Relaxed surfaces of Pt2Te3 (R-3m)

Miller indices refer to the conventional cell with roughly a = 4.0 Å, c = 52.1 Å. A slab's termination, or an adsorbate's site, needn't be the most stable one. Unless it was free, the lattice is the bulk crystal's, which may come from another functional.

A (0001) slab (4 Pt and 6 Te atoms), relaxed in r2SCAN+rVV10:
10
Lattice="4.0119 0 0 -2.0059 3.4744 0 0 0 28.8852" pbc="T T F"
Te 0 0 7.066
Pt 0 2.316 8.451
Te 2.006 1.158 9.819
Te 0 0 12.506
Pt 0 2.316 13.717
Pt 2.006 1.158 15.168
Te 0 0 16.379
Te 0 2.316 19.066
Pt 2.006 1.158 20.434
Te 0 0 21.819
